Relaxed structures from a DFT study of these cases:
- a 2-atom Nb cluster on W(110)
- a single Nb adatom on W(110)
- a 3-atom Nb cluster on W(110)
- a 4-atom Nb cluster on W(110)
- a 5-atom Nb cluster on W(110)
- a 6-atom Nb cluster on W(110)

They can include metastable forms and reference structures, such as a clean host or a free molecule. Learned potentials proposed many of the starting structures, and made any amorphous part.

A slab (NbW96), relaxed in r2SCAN+rVV10 with the first 48 atoms held:
97
Lattice="10.9521 -7.7443 0 7.3014 10.3257 0 0 0 25.2" pbc="T T F"
W 7.301 -5.163 2
W 10.039 -5.163 2
W 3.651 -2.581 2
W 6.389 -2.581 2
W 9.127 -2.581 2
W 11.865 -2.581 2
W 0 0 2
W 2.738 0 2
W 5.476 0 2
W 8.214 0 2
W 10.952 0 2
W 13.69 0 2
W 1.825 2.581 2
W 4.563 2.581 2
W 7.301 2.581 2
W 10.039 2.581 2
W 12.778 2.581 2
W 15.516 2.581 2
W 3.651 5.163 2
W 6.389 5.163 2
W 9.127 5.163 2
W 11.865 5.163 2
W 5.476 7.744 2
W 8.214 7.744 2
W 9.127 -6.454 4.236
W 5.476 -3.872 4.236
W 8.214 -3.872 4.236
W 10.952 -3.872 4.236
W 1.825 -1.291 4.236
W 4.563 -1.291 4.236
W 7.301 -1.291 4.236
W 10.039 -1.291 4.236
W 12.778 -1.291 4.236
W 0.913 1.291 4.236
W 3.651 1.291 4.236
W 6.389 1.291 4.236
W 9.127 1.291 4.236
W 11.865 1.291 4.236
W 14.603 1.291 4.236
W 2.738 3.872 4.236
W 5.476 3.872 4.236
W 8.214 3.872 4.236
W 10.952 3.872 4.236
W 13.69 3.872 4.236
W 4.563 6.454 4.236
W 7.301 6.454 4.236
W 10.039 6.454 4.236
W 6.389 9.035 4.236
W 7.302 -5.162 6.485
W 10.048 -5.169 6.491
W 6.38 -2.575 6.492
W 9.126 -2.582 6.485
W 11.862 -2.582 6.482
W 14.599 -2.574 6.48
W 2.738 0 6.455
W 5.481 0.007 6.479
W 8.214 -0.003 6.482
W 10.95 -0.003 6.481
W 13.687 0.002 6.479
W 16.42 0.001 6.48
W 1.83 2.589 6.478
W 4.578 2.602 6.459
W 7.309 2.58 6.48
W 10.043 2.579 6.479
W 12.779 2.584 6.482
W 15.515 2.584 6.482
W 6.389 5.163 6.484
W 9.13 5.156 6.48
W 11.867 5.164 6.482
W 8.199 7.724 6.459
W 10.947 7.737 6.479
W 7.296 10.319 6.478
W 8.213 -3.872 8.643
W 10.036 -1.296 8.647
W 12.774 -1.286 8.641
W 15.51 -1.287 8.639
W 3.671 1.322 8.636
W 9.132 1.289 8.641
W 11.865 1.291 8.639
W 14.597 1.293 8.641
W 5.471 3.865 8.621
W 8.22 3.868 8.638
W 10.956 3.868 8.641
W 13.694 3.877 8.647
W 7.306 6.46 8.621
W 9.104 9.005 8.636
W 9.134 -6.446 8.654
W 5.48 -3.863 8.655
W 10.947 -3.882 8.654
W 13.667 -3.862 8.651
W 4.532 -1.268 8.74
W 7.295 -1.298 8.655
W 0.946 1.267 8.737
W 6.406 1.272 8.651
W 17.323 1.309 8.651
W 10.063 6.444 8.651
Nb 2.748 -0.008 10.576

A slab (NbW96), relaxed in RPBE with the first 48 atoms held:
97
Lattice="11.0765 -7.8323 0 7.3843 10.443 0 0 0 25.4863" pbc="T T F"
W 7.384 -5.222 2.023
W 10.153 -5.222 2.023
W 3.692 -2.61 2.023
W 6.462 -2.61 2.023
W 9.231 -2.61 2.023
W 12 -2.61 2.023
W 0 0 2.023
W 2.769 0 2.023
W 5.538 0 2.023
W 8.307 0 2.023
W 11.076 0 2.023
W 13.846 0 2.023
W 1.846 2.61 2.023
W 4.615 2.61 2.023
W 7.384 2.61 2.023
W 10.153 2.61 2.023
W 12.923 2.61 2.023
W 15.692 2.61 2.023
W 3.693 5.222 2.023
W 6.462 5.222 2.023
W 9.231 5.222 2.023
W 12 5.222 2.023
W 5.538 7.832 2.023
W 8.307 7.832 2.023
W 9.231 -6.527 4.284
W 5.538 -3.916 4.284
W 8.307 -3.916 4.284
W 11.076 -3.916 4.284
W 1.846 -1.306 4.284
W 4.615 -1.306 4.284
W 7.384 -1.306 4.284
W 10.153 -1.306 4.284
W 12.923 -1.306 4.284
W 0.923 1.306 4.284
W 3.692 1.306 4.284
W 6.462 1.306 4.284
W 9.231 1.306 4.284
W 12 1.306 4.284
W 14.769 1.306 4.284
W 2.769 3.916 4.284
W 5.538 3.916 4.284
W 8.307 3.916 4.284
W 11.076 3.916 4.284
W 13.846 3.916 4.284
W 4.615 6.527 4.284
W 7.384 6.527 4.284
W 10.153 6.527 4.284
W 6.462 9.138 4.284
W 2.769 0 6.528
W 4.631 2.633 6.529
W 8.292 7.81 6.529
W 7.385 -5.22 6.557
W 10.163 -5.229 6.565
W 6.451 -2.604 6.565
W 9.229 -2.612 6.557
W 11.997 -2.612 6.555
W 14.764 -2.604 6.553
W 5.543 0.007 6.553
W 8.307 -0.003 6.555
W 11.074 -0.003 6.553
W 13.842 0.003 6.551
W 16.607 0.002 6.553
W 1.851 2.617 6.553
W 7.392 2.609 6.553
W 10.157 2.608 6.551
W 12.925 2.614 6.553
W 15.692 2.614 6.555
W 6.461 5.222 6.557
W 9.235 5.215 6.553
W 12.003 5.223 6.555
W 11.071 7.826 6.553
W 7.38 10.436 6.553
W 9.24 -6.521 8.746
W 5.542 -3.906 8.746
W 8.307 -3.916 8.735
W 11.074 -3.927 8.746
W 13.824 -3.903 8.741
W 7.376 -1.312 8.746
W 10.15 -1.31 8.737
W 12.919 -1.3 8.732
W 15.686 -1.301 8.729
W 3.715 1.337 8.735
W 6.48 1.288 8.741
W 9.237 1.304 8.732
W 11.999 1.305 8.73
W 14.762 1.307 8.732
W 17.519 1.322 8.742
W 5.534 3.911 8.712
W 8.313 3.912 8.729
W 11.08 3.911 8.732
W 13.849 3.921 8.737
W 7.388 6.532 8.711
W 10.176 6.514 8.741
W 9.208 9.106 8.735
W 4.581 -1.281 8.835
W 0.958 1.281 8.834
Nb 2.777 -0.006 10.687

A slab (NbW96), relaxed in PBEsol with the first 48 atoms held:
97
Lattice="10.9275 -7.7269 0 7.285 10.3025 0 0 0 25.1433" pbc="T T F"
W 7.285 -5.151 1.995
W 10.017 -5.151 1.995
W 3.643 -2.575 1.995
W 6.375 -2.575 1.995
W 9.106 -2.575 1.995
W 11.838 -2.575 1.995
W 0 0 1.995
W 2.732 0 1.995
W 5.464 0 1.995
W 8.195 0 1.995
W 10.927 0 1.995
W 13.659 0 1.995
W 1.821 2.575 1.995
W 4.553 2.575 1.995
W 7.285 2.575 1.995
W 10.017 2.575 1.995
W 12.749 2.575 1.995
W 15.481 2.575 1.995
W 3.643 5.151 1.995
W 6.375 5.151 1.995
W 9.106 5.151 1.995
W 11.838 5.151 1.995
W 5.464 7.727 1.995
W 8.195 7.727 1.995
W 9.106 -6.439 4.227
W 5.464 -3.863 4.227
W 8.195 -3.863 4.227
W 10.927 -3.863 4.227
W 1.821 -1.288 4.227
W 4.553 -1.288 4.227
W 7.285 -1.288 4.227
W 10.017 -1.288 4.227
W 12.749 -1.288 4.227
W 0.911 1.288 4.227
W 3.643 1.288 4.227
W 6.375 1.288 4.227
W 9.106 1.288 4.227
W 11.838 1.288 4.227
W 14.57 1.288 4.227
W 2.732 3.863 4.227
W 5.464 3.863 4.227
W 8.195 3.863 4.227
W 10.927 3.863 4.227
W 13.659 3.863 4.227
W 4.553 6.439 4.227
W 7.285 6.44 4.227
W 10.017 6.44 4.227
W 6.375 9.015 4.227
W 2.732 0 6.435
W 4.567 2.595 6.44
W 8.181 7.707 6.44
W 7.286 -5.15 6.465
W 10.026 -5.157 6.472
W 12.752 -5.145 6.461
W 6.365 -2.569 6.472
W 9.105 -2.577 6.465
W 11.835 -2.577 6.463
W 14.565 -2.57 6.462
W 5.469 0.005 6.46
W 8.195 -0.003 6.463
W 10.925 -0.003 6.461
W 13.656 0.002 6.459
W 16.384 0.002 6.462
W 7.292 2.574 6.462
W 10.02 2.573 6.459
W 12.751 2.579 6.461
W 15.481 2.579 6.463
W 9.111 5.145 6.461
W 6.374 5.151 6.466
W 11.841 5.153 6.463
W 10.924 7.72 6.46
W 7.28 10.298 6.461
W 9.114 -6.433 8.628
W 5.468 -3.854 8.628
W 8.196 -3.863 8.617
W 10.924 -3.873 8.628
W 13.638 -3.849 8.624
W 7.278 -1.295 8.628
W 10.014 -1.292 8.618
W 12.745 -1.282 8.614
W 15.476 -1.284 8.612
W 3.667 1.322 8.609
W 6.395 1.272 8.624
W 9.113 1.286 8.614
W 11.838 1.288 8.611
W 14.564 1.289 8.614
W 17.281 1.304 8.624
W 5.46 3.859 8.596
W 8.2 3.86 8.611
W 10.931 3.858 8.614
W 13.662 3.868 8.618
W 7.288 6.444 8.596
W 10.039 6.425 8.624
W 9.082 8.981 8.609
W 4.52 -1.264 8.709
W 0.944 1.264 8.708
Nb 2.74 -0.006 10.531

A slab (Nb2W96), relaxed in r2SCAN+rVV10 with the first 48 atoms held:
98
Lattice="10.9521 -7.7443 0 7.3014 10.3257 0 0 0 25.2" pbc="T T F"
W 7.301 -5.163 2
W 10.039 -5.163 2
W 3.651 -2.581 2
W 6.389 -2.581 2
W 9.127 -2.581 2
W 11.865 -2.581 2
W 0 0 2
W 2.738 0 2
W 5.476 0 2
W 8.214 0 2
W 10.952 0 2
W 13.69 0 2
W 1.825 2.581 2
W 4.563 2.581 2
W 7.301 2.581 2
W 10.039 2.581 2
W 12.778 2.581 2
W 15.516 2.581 2
W 3.651 5.163 2
W 6.389 5.163 2
W 9.127 5.163 2
W 11.865 5.163 2
W 5.476 7.744 2
W 8.214 7.744 2
W 9.127 -6.454 4.236
W 5.476 -3.872 4.236
W 8.214 -3.872 4.236
W 10.952 -3.872 4.236
W 1.825 -1.291 4.236
W 4.563 -1.291 4.236
W 7.301 -1.291 4.236
W 10.039 -1.291 4.236
W 12.778 -1.291 4.236
W 0.913 1.291 4.236
W 3.651 1.291 4.236
W 6.389 1.291 4.236
W 9.127 1.291 4.236
W 11.865 1.291 4.236
W 14.603 1.291 4.236
W 2.738 3.872 4.236
W 5.476 3.872 4.236
W 8.214 3.872 4.236
W 10.952 3.872 4.236
W 13.69 3.872 4.236
W 4.563 6.454 4.236
W 7.301 6.454 4.236
W 10.039 6.454 4.236
W 6.389 9.035 4.236
W 7.297 -5.159 6.483
W 10.034 -5.158 6.484
W 6.385 -2.58 6.48
W 9.121 -2.581 6.48
W 11.849 -2.596 6.462
W 14.586 -2.598 6.469
W 0.016 0.014 6.463
W 2.744 -0.001 6.48
W 5.48 -0.001 6.48
W 8.215 0.003 6.479
W 10.949 -0.006 6.483
W 13.689 -0.002 6.466
W 1.831 2.577 6.484
W 4.567 2.578 6.483
W 7.303 2.582 6.483
W 10.043 2.579 6.488
W 12.78 2.583 6.487
W 15.532 2.598 6.469
W 6.386 5.162 6.487
W 9.123 5.165 6.488
W 11.863 5.163 6.483
W 5.477 7.746 6.466
W 8.218 7.75 6.483
W 10.952 7.742 6.48
W 5.47 -3.868 8.645
W 8.208 -3.866 8.638
W 10.957 -3.855 8.625
W 4.567 -1.294 8.641
W 7.298 -1.288 8.641
W 10.027 -1.273 8.645
W 0.907 1.274 8.625
W 3.656 1.285 8.638
W 6.395 1.287 8.645
W 2.752 3.868 8.641
W 16.414 3.877 8.641
W 9.139 9.017 8.645
W 12.789 -1.298 8.665
W 9.145 1.294 8.651
W 11.872 1.284 8.716
W 14.615 1.328 8.689
W 17.329 1.298 8.665
W 5.499 3.862 8.66
W 8.218 3.875 8.652
W 10.948 3.869 8.652
W 13.668 3.882 8.66
W 4.552 6.416 8.689
W 10.021 6.45 8.651
W 7.294 6.461 8.716
Nb 13.761 -0.007 10.701
Nb 16.357 0.006 10.701

A slab (Nb2W96), relaxed in RPBE with the first 48 atoms held:
98
Lattice="11.0765 -7.8323 0 7.3843 10.443 0 0 0 25.4863" pbc="T T F"
W 7.384 -5.222 2.023
W 10.153 -5.222 2.023
W 3.692 -2.61 2.023
W 6.462 -2.61 2.023
W 9.231 -2.61 2.023
W 12 -2.61 2.023
W 0 0 2.023
W 2.769 0 2.023
W 5.538 0 2.023
W 8.307 0 2.023
W 11.076 0 2.023
W 13.846 0 2.023
W 1.846 2.61 2.023
W 4.615 2.61 2.023
W 7.384 2.61 2.023
W 10.153 2.61 2.023
W 12.923 2.61 2.023
W 15.692 2.61 2.023
W 3.693 5.222 2.023
W 6.462 5.222 2.023
W 9.231 5.222 2.023
W 12 5.222 2.023
W 5.538 7.832 2.023
W 8.307 7.832 2.023
W 9.231 -6.527 4.284
W 5.538 -3.916 4.284
W 8.307 -3.916 4.284
W 11.076 -3.916 4.284
W 1.846 -1.306 4.284
W 4.615 -1.306 4.284
W 7.384 -1.306 4.284
W 10.153 -1.306 4.284
W 12.923 -1.306 4.284
W 0.923 1.306 4.284
W 3.692 1.306 4.284
W 6.462 1.306 4.284
W 9.231 1.306 4.284
W 12 1.306 4.284
W 14.769 1.306 4.284
W 2.769 3.916 4.284
W 5.538 3.916 4.284
W 8.307 3.916 4.284
W 11.076 3.916 4.284
W 13.846 3.916 4.284
W 4.615 6.527 4.284
W 7.384 6.527 4.284
W 10.153 6.527 4.284
W 6.462 9.138 4.284
W 11.983 -2.625 6.533
W 14.75 -2.627 6.541
W 0.017 0.014 6.533
W 13.846 -0.002 6.541
W 15.71 2.627 6.541
W 5.538 7.834 6.541
W 7.38 -5.218 6.555
W 10.148 -5.217 6.557
W 6.458 -2.61 6.552
W 9.224 -2.609 6.552
W 2.775 -0.001 6.552
W 5.542 -0.001 6.552
W 8.309 0.003 6.552
W 11.074 -0.005 6.557
W 1.852 2.606 6.557
W 4.62 2.607 6.555
W 7.386 2.611 6.556
W 10.159 2.608 6.561
W 12.927 2.611 6.561
W 6.457 5.221 6.561
W 9.225 5.224 6.561
W 11.998 5.221 6.556
W 8.31 7.838 6.557
W 11.075 7.829 6.552
W 5.531 -3.911 8.735
W 8.302 -3.909 8.73
W 11.081 -3.9 8.714
W 4.619 -1.308 8.731
W 7.38 -1.303 8.731
W 10.142 -1.29 8.735
W 0.918 1.289 8.714
W 3.698 1.298 8.73
W 6.468 1.3 8.735
W 9.25 1.308 8.743
W 2.782 3.909 8.73
W 5.558 3.904 8.749
W 8.31 3.919 8.743
W 11.073 3.913 8.743
W 13.825 3.928 8.749
W 16.602 3.923 8.73
W 10.134 6.524 8.743
W 9.242 9.123 8.735
W 12.936 -1.313 8.762
W 12.006 1.3 8.809
W 14.779 1.344 8.792
W 17.524 1.313 8.762
W 4.605 6.488 8.792
W 7.378 6.532 8.809
Nb 13.92 -0.012 10.816
Nb 16.541 0.011 10.816

A slab (Nb2W96), relaxed in PBEsol with the first 48 atoms held:
98
Lattice="10.9275 -7.7269 0 7.285 10.3025 0 0 0 25.1433" pbc="T T F"
W 7.285 -5.151 1.995
W 10.017 -5.151 1.995
W 3.643 -2.575 1.995
W 6.375 -2.575 1.995
W 9.106 -2.575 1.995
W 11.838 -2.575 1.995
W 0 0 1.995
W 2.732 0 1.995
W 5.464 0 1.995
W 8.195 0 1.995
W 10.927 0 1.995
W 13.659 0 1.995
W 1.821 2.575 1.995
W 4.553 2.575 1.995
W 7.285 2.575 1.995
W 10.017 2.575 1.995
W 12.749 2.575 1.995
W 15.481 2.575 1.995
W 3.643 5.151 1.995
W 6.375 5.151 1.995
W 9.106 5.151 1.995
W 11.838 5.151 1.995
W 5.464 7.727 1.995
W 8.195 7.727 1.995
W 9.106 -6.439 4.227
W 5.464 -3.863 4.227
W 8.195 -3.863 4.227
W 10.927 -3.863 4.227
W 1.821 -1.288 4.227
W 4.553 -1.288 4.227
W 7.285 -1.288 4.227
W 10.017 -1.288 4.227
W 12.749 -1.288 4.227
W 0.911 1.288 4.227
W 3.643 1.288 4.227
W 6.375 1.288 4.227
W 9.106 1.288 4.227
W 11.838 1.288 4.227
W 14.57 1.288 4.227
W 2.732 3.863 4.227
W 5.464 3.863 4.227
W 8.195 3.863 4.227
W 10.927 3.863 4.227
W 13.659 3.863 4.227
W 4.553 6.439 4.227
W 7.285 6.44 4.227
W 10.017 6.44 4.227
W 6.375 9.015 4.227
W 11.824 -2.587 6.445
W 14.555 -2.59 6.449
W 0.014 0.012 6.445
W 13.66 -0.001 6.448
W 15.496 2.59 6.45
W 5.463 7.728 6.448
W 7.28 -5.148 6.464
W 10.011 -5.147 6.467
W 6.371 -2.575 6.461
W 9.102 -2.574 6.461
W 2.736 -0.002 6.461
W 5.467 -0.001 6.46
W 8.197 0.003 6.46
W 10.925 -0.003 6.465
W 1.827 2.571 6.468
W 4.558 2.573 6.464
W 7.287 2.576 6.463
W 10.02 2.574 6.467
W 12.75 2.577 6.468
W 6.373 5.15 6.467
W 9.103 5.153 6.466
W 11.836 5.151 6.463
W 8.198 7.73 6.465
W 10.926 7.724 6.46
W 9.092 -6.428 8.617
W 5.457 -3.856 8.617
W 8.192 -3.856 8.614
W 10.933 -3.848 8.601
W 4.557 -1.289 8.614
W 7.281 -1.287 8.614
W 10.002 -1.275 8.617
W 12.762 -1.295 8.639
W 0.905 1.272 8.601
W 3.646 1.281 8.614
W 6.381 1.28 8.617
W 9.124 1.291 8.624
W 17.289 1.294 8.638
W 5.483 3.848 8.632
W 2.746 3.853 8.617
W 8.199 3.866 8.624
W 10.924 3.862 8.624
W 13.64 3.879 8.632
W 9.999 6.436 8.624
W 9.121 9.002 8.617
W 11.84 1.285 8.681
W 14.577 1.33 8.66
W 4.546 6.397 8.659
W 7.283 6.443 8.681
Nb 13.762 -0.035 10.664
Nb 16.291 0.033 10.664

A slab (Nb3W96), relaxed in r2SCAN+rVV10 with the first 48 atoms held:
99
Lattice="10.9521 -7.7443 0 7.3014 10.3257 0 0 0 25.2" pbc="T T F"
W 7.301 -5.163 2
W 10.039 -5.163 2
W 3.651 -2.581 2
W 6.389 -2.581 2
W 9.127 -2.581 2
W 11.865 -2.581 2
W 0 0 2
W 2.738 0 2
W 5.476 0 2
W 8.214 0 2
W 10.952 0 2
W 13.69 0 2
W 1.825 2.581 2
W 4.563 2.581 2
W 7.301 2.581 2
W 10.039 2.581 2
W 12.778 2.581 2
W 15.516 2.581 2
W 3.651 5.163 2
W 6.389 5.163 2
W 9.127 5.163 2
W 11.865 5.163 2
W 5.476 7.744 2
W 8.214 7.744 2
W 9.127 -6.454 4.236
W 5.476 -3.872 4.236
W 8.214 -3.872 4.236
W 10.952 -3.872 4.236
W 1.825 -1.291 4.236
W 4.563 -1.291 4.236
W 7.301 -1.291 4.236
W 10.039 -1.291 4.236
W 12.778 -1.291 4.236
W 0.913 1.291 4.236
W 3.651 1.291 4.236
W 6.389 1.291 4.236
W 9.127 1.291 4.236
W 11.865 1.291 4.236
W 14.603 1.291 4.236
W 2.738 3.872 4.236
W 5.476 3.872 4.236
W 8.214 3.872 4.236
W 10.952 3.872 4.236
W 13.69 3.872 4.236
W 4.563 6.454 4.236
W 7.301 6.454 4.236
W 10.039 6.454 4.236
W 6.389 9.035 4.236
W 7.3 -5.162 6.489
W 10.042 -5.166 6.489
W 12.781 -5.151 6.481
W 3.654 -2.584 6.469
W 6.388 -2.576 6.49
W 9.126 -2.583 6.483
W 11.86 -2.581 6.48
W 14.596 -2.576 6.48
W 0.001 0 6.48
W 2.751 0.011 6.453
W 5.488 0.018 6.471
W 8.22 -0.003 6.482
W 10.954 -0.002 6.479
W 13.688 0.004 6.48
W 16.418 -0.007 6.481
W 4.568 2.599 6.471
W 7.31 2.575 6.484
W 10.044 2.577 6.482
W 12.779 2.583 6.483
W 15.519 2.58 6.489
W 9.114 5.146 6.471
W 6.374 5.153 6.471
W 11.86 5.162 6.49
W 8.208 7.728 6.453
W 13.67 -3.867 8.646
W 1.811 -1.281 8.633
W 10.043 -1.295 8.646
W 12.768 -1.284 8.643
W 15.504 -1.274 8.646
W 6.396 1.272 8.636
W 9.141 1.281 8.639
W 11.869 1.289 8.646
W 5.471 3.876 8.621
W 8.234 3.872 8.636
W 9.127 -6.454 8.66
W 11.873 -6.432 8.71
W 5.487 -3.88 8.702
W 8.209 -3.877 8.655
W 10.949 -3.873 8.651
W 4.564 -1.279 8.718
W 7.312 -1.312 8.654
W 3.663 1.298 8.656
W 14.602 1.294 8.651
W 17.323 1.276 8.71
W 10.975 3.869 8.654
W 13.693 3.879 8.655
W 7.299 6.44 8.656
W 10.029 6.449 8.718
Nb 2.591 -0.034 10.7
Nb 8.198 7.894 10.701
Nb 3.651 -2.582 10.767

A slab (Nb3W96), relaxed in RPBE with the first 48 atoms held:
99
Lattice="11.0765 -7.8323 0 7.3843 10.443 0 0 0 25.4863" pbc="T T F"
W 7.384 -5.222 2.023
W 10.153 -5.222 2.023
W 3.692 -2.61 2.023
W 6.462 -2.61 2.023
W 9.231 -2.61 2.023
W 12 -2.61 2.023
W 0 0 2.023
W 2.769 0 2.023
W 5.538 0 2.023
W 8.307 0 2.023
W 11.076 0 2.023
W 13.846 0 2.023
W 1.846 2.61 2.023
W 4.615 2.61 2.023
W 7.384 2.61 2.023
W 10.153 2.61 2.023
W 12.923 2.61 2.023
W 15.692 2.61 2.023
W 3.693 5.222 2.023
W 6.462 5.222 2.023
W 9.231 5.222 2.023
W 12 5.222 2.023
W 5.538 7.832 2.023
W 8.307 7.832 2.023
W 9.231 -6.527 4.284
W 5.538 -3.916 4.284
W 8.307 -3.916 4.284
W 11.076 -3.916 4.284
W 1.846 -1.306 4.284
W 4.615 -1.306 4.284
W 7.384 -1.306 4.284
W 10.153 -1.306 4.284
W 12.923 -1.306 4.284
W 0.923 1.306 4.284
W 3.692 1.306 4.284
W 6.462 1.306 4.284
W 9.231 1.306 4.284
W 12 1.306 4.284
W 14.769 1.306 4.284
W 2.769 3.916 4.284
W 5.538 3.916 4.284
W 8.307 3.916 4.284
W 11.076 3.916 4.284
W 13.846 3.916 4.284
W 4.615 6.527 4.284
W 7.384 6.527 4.284
W 10.153 6.527 4.284
W 6.462 9.138 4.284
W 3.694 -2.612 6.544
W 2.784 0.01 6.526
W 5.549 0.019 6.542
W 4.62 2.628 6.544
W 6.447 5.212 6.544
W 9.216 5.205 6.542
W 8.303 7.814 6.526
W 7.383 -5.221 6.561
W 10.156 -5.225 6.561
W 12.926 -5.211 6.554
W 6.459 -2.605 6.564
W 9.229 -2.613 6.555
W 11.995 -2.611 6.552
W 14.762 -2.606 6.554
W 0.003 -0.002 6.556
W 8.312 -0.004 6.555
W 11.079 -0.002 6.552
W 13.844 0.005 6.553
W 16.606 -0.007 6.554
W 7.393 2.605 6.558
W 10.159 2.607 6.555
W 12.925 2.613 6.555
W 15.696 2.61 6.561
W 11.993 5.222 6.564
W 9.232 -6.528 8.748
W 8.302 -3.92 8.745
W 11.073 -3.916 8.741
W 13.83 -3.909 8.737
W 1.83 -1.294 8.736
W 7.395 -1.321 8.743
W 10.159 -1.309 8.737
W 12.911 -1.297 8.734
W 15.68 -1.293 8.737
W 6.469 1.288 8.726
W 9.246 1.295 8.731
W 12.005 1.301 8.737
W 14.768 1.308 8.741
W 5.533 3.92 8.712
W 8.327 3.915 8.726
W 11.095 3.911 8.743
W 13.848 3.923 8.745
W 12.008 -6.502 8.799
W 5.551 -3.925 8.789
W 4.617 -1.295 8.818
W 3.703 1.311 8.753
W 17.517 1.289 8.799
W 7.383 6.515 8.753
W 10.145 6.521 8.818
Nb 2.638 -0.055 10.822
Nb 8.317 7.973 10.822
Nb 3.682 -2.604 10.892

A slab (Nb3W96), relaxed in PBEsol with the first 48 atoms held:
99
Lattice="10.9275 -7.7269 0 7.285 10.3025 0 0 0 25.1433" pbc="T T F"
W 7.285 -5.151 1.995
W 10.017 -5.151 1.995
W 3.643 -2.575 1.995
W 6.375 -2.575 1.995
W 9.106 -2.575 1.995
W 11.838 -2.575 1.995
W 0 0 1.995
W 2.732 0 1.995
W 5.464 0 1.995
W 8.195 0 1.995
W 10.927 0 1.995
W 13.659 0 1.995
W 1.821 2.575 1.995
W 4.553 2.575 1.995
W 7.285 2.575 1.995
W 10.017 2.575 1.995
W 12.749 2.575 1.995
W 15.481 2.575 1.995
W 3.643 5.151 1.995
W 6.375 5.151 1.995
W 9.106 5.151 1.995
W 11.838 5.151 1.995
W 5.464 7.727 1.995
W 8.195 7.727 1.995
W 9.106 -6.439 4.227
W 5.464 -3.863 4.227
W 8.195 -3.863 4.227
W 10.927 -3.863 4.227
W 1.821 -1.288 4.227
W 4.553 -1.288 4.227
W 7.285 -1.288 4.227
W 10.017 -1.288 4.227
W 12.749 -1.288 4.227
W 0.911 1.288 4.227
W 3.643 1.288 4.227
W 6.375 1.288 4.227
W 9.106 1.288 4.227
W 11.838 1.288 4.227
W 14.57 1.288 4.227
W 2.732 3.863 4.227
W 5.464 3.863 4.227
W 8.195 3.863 4.227
W 10.927 3.863 4.227
W 13.659 3.863 4.227
W 4.553 6.439 4.227
W 7.285 6.44 4.227
W 10.017 6.44 4.227
W 6.375 9.015 4.227
W 3.647 -2.579 6.449
W 2.745 0.01 6.434
W 8.191 7.712 6.434
W 7.284 -5.151 6.468
W 10.018 -5.154 6.469
W 12.751 -5.14 6.462
W 6.373 -2.572 6.471
W 9.105 -2.578 6.464
W 11.833 -2.575 6.461
W 14.564 -2.571 6.464
W 0 0 6.463
W 5.473 0.016 6.453
W 8.2 -0.004 6.464
W 10.93 -0.001 6.46
W 13.658 0.004 6.461
W 16.382 -0.005 6.462
W 4.556 2.591 6.456
W 7.294 2.57 6.469
W 10.022 2.573 6.464
W 12.751 2.577 6.464
W 15.484 2.575 6.469
W 6.361 5.143 6.456
W 9.094 5.137 6.453
W 11.834 5.151 6.471
W 9.104 -6.438 8.632
W 8.192 -3.868 8.628
W 10.924 -3.861 8.624
W 13.643 -3.856 8.621
W 1.806 -1.277 8.596
W 7.297 -1.303 8.627
W 10.023 -1.291 8.619
W 12.738 -1.28 8.616
W 15.468 -1.275 8.621
W 3.654 1.296 8.633
W 6.385 1.271 8.612
W 9.121 1.278 8.614
W 11.843 1.283 8.619
W 14.567 1.291 8.625
W 5.459 3.867 8.599
W 8.215 3.859 8.612
W 10.946 3.857 8.627
W 13.662 3.869 8.628
W 7.281 6.426 8.633
W 11.844 -6.414 8.679
W 5.478 -3.874 8.668
W 4.556 -1.277 8.691
W 17.28 1.274 8.679
W 10.008 6.433 8.691
Nb 3.621 -2.561 10.733
Nb 2.592 -0.053 10.659
Nb 8.201 7.875 10.66

A slab (Nb4W96, net moment 0.6 μB), relaxed in r2SCAN+rVV10 with the first 48 atoms held:
100
Lattice="10.9521 -7.7443 0 7.3014 10.3257 0 0 0 25.2" pbc="T T F"
W 7.301 -5.163 2
W 10.039 -5.163 2
W 3.651 -2.581 2
W 6.389 -2.581 2
W 9.127 -2.581 2
W 11.865 -2.581 2
W 0 0 2
W 2.738 0 2
W 5.476 0 2
W 8.214 0 2
W 10.952 0 2
W 13.69 0 2
W 1.825 2.581 2
W 4.563 2.581 2
W 7.301 2.581 2
W 10.039 2.581 2
W 12.778 2.581 2
W 15.516 2.581 2
W 3.651 5.163 2
W 6.389 5.163 2
W 9.127 5.163 2
W 11.865 5.163 2
W 5.476 7.744 2
W 8.214 7.744 2
W 9.127 -6.454 4.236
W 5.476 -3.872 4.236
W 8.214 -3.872 4.236
W 10.952 -3.872 4.236
W 1.825 -1.291 4.236
W 4.563 -1.291 4.236
W 7.301 -1.291 4.236
W 10.039 -1.291 4.236
W 12.778 -1.291 4.236
W 0.913 1.291 4.236
W 3.651 1.291 4.236
W 6.389 1.291 4.236
W 9.127 1.291 4.236
W 11.865 1.291 4.236
W 14.603 1.291 4.236
W 2.738 3.872 4.236
W 5.476 3.872 4.236
W 8.214 3.872 4.236
W 10.952 3.872 4.236
W 13.69 3.872 4.236
W 4.563 6.454 4.236
W 7.301 6.454 4.236
W 10.039 6.454 4.236
W 6.389 9.035 4.236
W 10.961 -7.727 6.473
W 10.048 -5.15 6.467
W 7.315 -5.149 6.473
W 6.384 -2.578 6.482
W 9.118 -2.576 6.488
W 11.856 -2.594 6.468
W 14.589 -2.595 6.474
W 2.743 -0.004 6.482
W 5.476 0 6.479
W 8.21 0.004 6.482
W 10.944 -0.018 6.473
W 13.686 -0.006 6.465
W 1.834 2.575 6.488
W 4.568 2.578 6.482
W 7.302 2.583 6.478
W 10.038 2.578 6.486
W 12.776 2.583 6.473
W 15.52 2.587 6.465
W 6.386 5.16 6.486
W 9.127 5.163 6.48
W 11.867 5.166 6.486
W 5.478 7.743 6.473
W 8.216 7.748 6.486
W 10.951 7.743 6.478
W 9.138 -6.438 8.648
W 8.193 -3.865 8.64
W 10.952 -3.872 8.615
W 4.564 -1.29 8.643
W 7.288 -1.281 8.643
W 10.026 -1.274 8.64
W 12.767 -1.306 8.648
W 0.926 1.274 8.64
W 3.665 1.281 8.643
W 6.388 1.29 8.643
W 9.12 1.303 8.649
W 2.759 3.865 8.64
W 5.49 3.87 8.648
W 12.763 6.456 8.648
W 9.134 9.023 8.649
W 11.856 1.287 8.72
W 14.603 1.291 8.672
W 8.219 3.879 8.656
W 10.923 3.893 8.678
W 13.69 3.881 8.721
W 4.564 6.445 8.721
W 7.33 6.433 8.678
W 10.034 6.447 8.656
W 6.398 9.038 8.721
Nb 13.695 0.009 10.778
Nb 12.776 2.58 10.765
Nb 15.511 2.573 10.778
Nb 5.477 7.746 10.765
